Relaxed point defects in CsAlSe2 (C2/c)

Each is one defect in a periodic cell, named by the atoms that it adds and removes. Nearby atoms may have rearranged, and its site needn't be the most stable one. Unless it was free, the lattice is the bulk crystal's, which may come from another functional.

One Al vacancy (Al15Cs16Se32, net moment 1 μB), relaxed in r2SCAN:
63
Lattice="0 12.7705 0 6.8786 -6.3852 11.274 1.8609 25.541 -22.3219" pbc="T T T"
Se 2.307 26.793 -21.5
Se 2.142 23.944 -18.685
Al 3.968 31.952 -18.165
Cs 3.972 27.336 -18.123
Se 2.165 30.62 -17.317
Se 4.558 33.203 -16.21
Al 2.754 19.105 -15.369
Cs 2.828 23.648 -15.182
Se 4.833 26.817 -14.383
Se 3.325 17.812 -13.434
Se 7.227 24.235 -13.277
Al 1.542 19.146 -12.568
Cs 1.55 27.325 -12.587
Cs 5.42 20.951 -12.471
Al 5.424 25.567 -12.429
Se 7.25 30.329 -11.908
Se 3.628 24.219 -11.564
Se 2.125 20.426 -10.62
Se 5.987 26.83 -10.477
Cs 4.289 17.294 -9.828
Cs 8.135 23.89 -9.66
Al 4.203 25.49 -9.616
Se 7.085 20.407 -9.093
Se 2.392 14.029 -8.752
Se 0.913 17.819 -7.83
Se 4.795 24.221 -7.667
Al 7.326 19.086 -7.025
Cs 2.878 21.033 -6.941
Al 2.997 12.784 -6.792
Cs 6.894 14.666 -6.821
Se 5.188 18.14 -6.404
Se 1.242 11.445 -5.865
Se 7.661 20.463 -5.053
Se 3.572 14.099 -4.866
Al 5.772 19.195 -4.324
Cs 1.793 17.325 -4.18
Cs 5.738 10.94 -4.092
Al 1.759 12.81 -3.948
Se 3.958 7.714 -3.406
Se 7.837 14.05 -3.224
Se 6.289 17.831 -2.407
Se 2.343 11.754 -1.868
Al 4.534 6.399 -1.479
Cs 0.636 8.281 -1.451
Cs 4.653 14.648 -1.331
Al 0.205 12.701 -1.246
Se 2.736 5.066 -0.604
Se 6.617 11.434 -0.441
Se 5.138 7.644 0.48
Al 3.328 6.334 1.344
Cs 7.205 4.562 1.501
Al 7.205 12.697 1.501
Cs 3.242 10.909 1.556
Se 1.544 7.675 2.206
Se 5.406 14.041 2.349
Se 3.903 5.063 3.292
Cs 5.981 8.169 4.315
Al 5.989 12.761 4.296
Se 4.206 -1.344 5.162
Se 6.573 1.28 6.226
Cs 4.703 4.492 6.91
Al 4.776 -0.05 7.097
Se 6.748 7.692 8.056
